Relaxed surfaces of In2GaAlN4 (R3m)

Miller indices refer to the conventional cell with roughly a = 3.3 Å, c = 32.7 Å. A slab's termination, or an adsorbate's site, needn't be the most stable one. Unless it was free, the lattice is the bulk crystal's, which may come from another functional.

A (11-20) slab (7 Al, 7 Ga, 14 In and 28 N atoms), relaxed in r2SCAN+rVV10:
56
Lattice="5.7472 0 0 1.9157 10.9958 0 0 0 24.2944" pbc="T T F"
N 5.728 2.138 6.788
N 5.766 10.028 6.962
In 5.612 0.068 7.055
In 1.768 3.115 7.083
N 1.997 5.145 7.376
N 3.943 7.664 7.559
Al 5.608 8.361 7.622
Ga 3.68 5.865 7.665
In 2.862 0.002 8.615
N 2.887 2.134 8.624
In 4.845 2.915 8.621
N 2.834 10.189 8.71
N 4.883 5.061 8.949
Ga 6.739 5.745 8.935
Al 2.864 8.327 8.929
N 6.744 7.71 8.988
In 5.721 0.021 10.434
N 5.778 2.157 10.4
In 1.998 2.961 10.415
N 5.685 10.179 10.417
N 1.989 5.131 10.551
Ga 3.877 5.766 10.576
N 3.829 7.738 10.574
Al 5.723 8.312 10.569
In 2.853 0.01 12.147
N 2.918 2.149 12.147
In 4.877 2.968 12.147
N 4.871 5.138 12.147
Ga 1.018 5.764 12.147
N 6.703 7.739 12.147
Al 2.855 8.311 12.147
N 2.818 10.18 12.147
N 1.989 5.131 13.744
Ga 3.877 5.766 13.719
N 3.829 7.738 13.72
Al 5.723 8.312 13.726
In 5.721 0.021 13.86
N 5.778 2.157 13.895
In 1.998 2.961 13.88
N 5.685 10.179 13.878
N 4.883 5.061 15.345
N 6.744 7.71 15.307
Ga 6.739 5.745 15.359
Al 2.864 8.327 15.365
N 2.834 10.189 15.585
In 2.862 0.002 15.68
N 2.887 2.134 15.67
In 4.845 2.915 15.673
Ga 3.68 5.865 16.63
N 3.943 7.664 16.735
Al 5.608 8.361 16.672
N 1.997 5.145 16.919
In 5.612 0.068 17.24
In 1.768 3.115 17.211
N 5.766 10.028 17.332
N 5.728 2.138 17.507

A (1 0 -1 16) slab (7 Al, 7 Ga, 14 In and 28 N atoms), relaxed in r2SCAN+rVV10 with the first 24 atoms held:
56
Lattice="3.3181 0 0 0 18.8624 0 0 0 24.8149" pbc="T T F"
N 0 1.639 10.52
Ga 1.659 2.775 10.58
In 1.659 16.904 10.604
N 0 6.245 10.672
N 0 15.623 10.747
Al 1.659 7.35 10.775
In 1.659 12.046 10.803
N 0 10.766 10.944
N 1.659 3.973 12.195
In 0 0.377 12.279
Ga 0 5.11 12.255
N 1.659 8.58 12.347
N 1.659 17.957 12.422
Al 0 9.685 12.45
In 0 14.38 12.478
N 1.659 13.1 12.619
N 0 6.308 13.871
Ga 1.659 7.444 13.93
In 1.659 2.711 13.954
N 0 10.915 14.022
N 0 1.43 14.097
Al 1.659 12.02 14.126
In 1.659 16.715 14.154
N 0 15.435 14.295
N 0 10.537 7.168
N 0 5.836 7.424
In 1.659 11.715 7.367
N 0 16.052 7.368
N 0 2.002 7.519
In 1.659 7.004 7.515
Ga 1.659 16.9 7.591
Al 1.659 2.766 7.707
Ga 0 0.588 8.839
N 1.659 13.18 8.921
In 0 14.506 8.868
N 1.659 18.343 8.862
N 1.659 4.036 9.1
Al 0 5.035 9.126
In 0 9.602 9.125
N 1.659 8.327 9.188
N 1.659 8.65 15.506
Ga 0 9.71 15.559
N 1.659 3.931 15.743
N 1.659 13.157 15.695
In 0 5.222 15.763
Al 0 14.24 15.793
In 0 0.25 16.01
N 1.659 17.78 16.05
Ga 1.659 11.696 16.995
Al 1.659 16.255 17.116
N 0 10.822 17.184
N 0 15.456 17.208
In 1.659 7.488 17.341
In 1.659 2.639 17.429
N 0 6.33 17.623
N 0 1.492 17.752

A (11-23) slab (7 Al, 7 Ga, 14 In and 28 N atoms), relaxed in r2SCAN+rVV10 with the first 20 atoms held:
56
Lattice="5.7472 0 0 -0.9579 11.1203 0 0 0 25.5005" pbc="T T F"
N 3.831 6.651 10.833
Al 0 7.205 10.917
N 0 9.038 11.193
In 1.916 9.889 11.322
N 2.874 0.876 11.64
In 4.789 1.73 11.769
N 4.789 3.87 12.091
Ga 0.958 4.477 12.183
N 0.958 6.404 12.474
Al 2.874 6.958 12.557
N 2.874 8.79 12.834
In 4.789 9.642 12.962
N 0 0.628 13.28
In 1.916 1.482 13.409
N 1.916 3.622 13.732
Ga 3.831 4.23 13.824
N 3.831 6.156 14.114
Al 0 6.71 14.198
N 0 8.543 14.474
In 1.916 9.394 14.603
N 1.976 4.41 7.462
Ga 3.593 5.212 7.749
N -0.004 9.452 7.725
N 3.91 7.015 7.858
Al -0.176 7.69 8.044
In 1.788 10.405 7.963
N 2.889 1.356 8.065
In 4.71 2.223 8.427
N 4.847 4.27 8.925
Ga 0.983 4.893 8.99
N 0.979 6.86 9.295
Al 2.851 7.467 9.332
N 2.857 9.335 9.48
In 4.809 10.141 9.543
N 0.028 1.139 9.9
In 1.986 1.946 9.95
N 1.943 4.045 10.539
Ga 3.816 4.707 10.622
N 2.84 0.365 15.021
In 4.814 1.126 15.142
N 4.838 3.28 15.289
Ga 0.958 3.911 15.436
N 0.975 5.888 15.673
Al 2.843 6.491 15.792
N 2.842 8.319 16.221
In 4.811 9.084 16.354
Ga 3.616 3.859 16.69
N 0.049 0.093 16.775
N 1.963 3.049 16.849
In 2.015 0.949 16.953
N 3.896 5.623 17.069
Al -0.189 6.32 17.098
N -0.04 7.912 17.936
In 1.754 8.892 17.966
N 1.867 10.899 18.62
In 4.864 0.188 18.674
